Relaxed structures from a DFT study of SiClI3 adsorbed on Si-terminated HfSi(210) (axes b < c < a)

They can include metastable forms and reference structures, such as a clean host or a free molecule. Learned potentials proposed many of the starting structures, and made any amorphous part.

A slab (ClHf24I3Si25), relaxed in rev-vdW-DF2 with the first 20 atoms held:
53
Lattice="11.48 0 0 -4.7718 9.3161 0 0 0 25" pbc="T T F"
Si 0.788 1.233 6
Si 4.815 4.577 6
Si -1.598 5.891 6
Si 2.429 9.235 6
Hf 9.566 1.217 6.156
Hf 3.223 2.393 6.156
Hf 7.18 5.875 6.156
Hf 0.837 7.051 6.156
Hf 6.514 2.595 6.669
Hf 0.172 3.771 6.669
Hf 4.129 7.253 6.669
Hf -2.214 8.428 6.669
Si 4.923 0.411 6.825
Si 8.95 3.754 6.825
Si 2.537 5.069 6.825
Si 6.564 8.412 6.825
Si 2.329 3.303 8.543
Si 7.395 4.618 8.543
Si -0.057 7.961 8.543
Si 5.009 9.276 8.543
Hf 4.694 4.632 8.735
Hf -1.645 5.768 8.739
Hf 2.311 9.276 8.728
Hf 0.729 1.123 8.762
Hf 4.028 1.341 9.212
Hf 9.193 2.483 9.225
Hf 1.646 5.998 9.23
Hf 6.814 7.146 9.222
Si 6.462 2.524 9.331
Si 0.07 3.781 9.407
Si 4.088 7.169 9.412
Si -2.312 8.447 9.363
Si 4.922 3.299 11.156
Hf 2.241 3.368 11.183
Hf 7.362 4.49 11.231
Si -2.481 6.743 11.201
Hf -0.132 8.033 11.175
Si 2.539 7.979 11.227
Hf 4.964 9.193 11.245
Si -0.139 2.087 11.352
Hf 6.732 1.248 11.618
Hf 1.628 0.124 11.78
Hf -0.819 4.773 11.843
Hf 4.379 5.895 11.835
Si 6.778 7.2 11.922
Si 4.038 1.259 12.034
Si 9.046 2.505 12.007
Si 1.631 5.897 12.043
I 5.958 4.406 14.048
I 4.479 8.104 14.103
Cl 1.549 0.08 14.292
Si 7.22 7.176 14.305
I -1.411 5.559 14.524

A slab (ClHf24I3Si25), relaxed in rev-vdW-DF2 with the first 20 atoms held:
53
Lattice="11.48 0 0 -4.7718 9.3161 0 0 0 25" pbc="T T F"
Si 0.788 1.233 6
Si 4.815 4.577 6
Si -1.598 5.891 6
Si 2.429 9.235 6
Hf 9.566 1.217 6.156
Hf 3.223 2.393 6.156
Hf 7.18 5.875 6.156
Hf 0.837 7.051 6.156
Hf 6.514 2.595 6.669
Hf 0.172 3.771 6.669
Hf 4.129 7.253 6.669
Hf -2.214 8.428 6.669
Si 4.923 0.411 6.825
Si 8.95 3.754 6.825
Si 2.537 5.069 6.825
Si 6.564 8.412 6.825
Si 2.329 3.303 8.543
Si 7.395 4.618 8.543
Si -0.057 7.961 8.543
Si 5.009 9.276 8.543
Hf 0.751 1.109 8.714
Hf -1.643 5.768 8.747
Hf 2.302 9.28 8.738
Hf 4.688 4.604 8.756
Hf 4.033 1.346 9.242
Hf 9.183 2.482 9.213
Hf 1.645 6.019 9.223
Hf 6.799 7.129 9.18
Si 4.075 7.18 9.334
Si 6.459 2.515 9.415
Si 0.071 3.803 9.383
Si -2.315 8.444 9.366
Si -0.113 2.083 11.112
Hf 2.244 3.377 11.241
Hf 7.429 4.514 11.239
Si -2.503 6.803 11.199
Hf -0.113 8.046 11.181
Hf 5.068 9.127 11.209
Si 2.611 8.021 11.288
Si 4.97 3.326 11.368
Hf 4.343 5.896 11.608
Hf 1.526 0.08 11.714
Hf 6.705 1.223 11.841
Hf -0.807 4.753 11.805
Si 9.126 2.409 11.943
Si 6.696 7.07 11.902
Si 3.915 1.218 12.041
Si 1.621 5.979 11.996
Cl 8.734 4.988 13.694
I 11.097 0.078 14.122
I 0.664 3.829 14.237
Si 9.589 2.553 14.319
I 6.835 1.153 14.654

A slab (ClHf24I3Si25), relaxed in rev-vdW-DF2 with the first 20 atoms held:
53
Lattice="11.48 0 0 -4.7718 9.3161 0 0 0 25" pbc="T T F"
Si 0.788 1.233 6
Si 4.815 4.577 6
Si -1.598 5.891 6
Si 2.429 9.235 6
Hf 9.566 1.217 6.156
Hf 3.223 2.393 6.156
Hf 7.18 5.875 6.156
Hf 0.837 7.051 6.156
Hf 6.514 2.595 6.669
Hf 0.172 3.771 6.669
Hf 4.129 7.253 6.669
Hf -2.214 8.428 6.669
Si 4.923 0.411 6.825
Si 8.95 3.754 6.825
Si 2.537 5.069 6.825
Si 6.564 8.412 6.825
Si 2.329 3.303 8.543
Si 7.395 4.618 8.543
Si -0.057 7.961 8.543
Si 5.009 9.276 8.543
Hf 0.748 1.115 8.747
Hf 2.308 9.274 8.739
Hf 4.696 4.61 8.752
Hf -1.65 5.778 8.762
Hf 4.035 1.348 9.234
Hf 9.188 2.481 9.226
Hf 1.642 6.008 9.233
Hf 6.805 7.141 9.237
Si 4.076 7.181 9.345
Si 6.469 2.521 9.4
Si 0.078 3.779 9.377
Si -2.304 8.437 9.404
Hf 2.276 3.364 11.175
Hf 7.408 4.529 11.184
Hf -0.122 8.017 11.189
Hf 5.024 9.182 11.167
Si -0.127 2.101 11.253
Si 2.594 7.989 11.309
Si 4.979 3.33 11.352
Si -2.513 6.753 11.356
Hf 4.373 5.901 11.618
Hf 1.564 0.123 11.807
Hf 6.745 1.227 11.796
Hf -0.774 4.767 11.764
Si 3.986 1.232 12.026
Si 9.108 2.503 12.042
Si 1.653 5.896 12.031
Si 6.675 7.151 12.023
I 0.878 0.69 14.567
I 6.896 1.077 14.614
I -0.779 4.713 14.657
Si 9.808 2.072 14.777
Cl 9.787 1.944 16.897
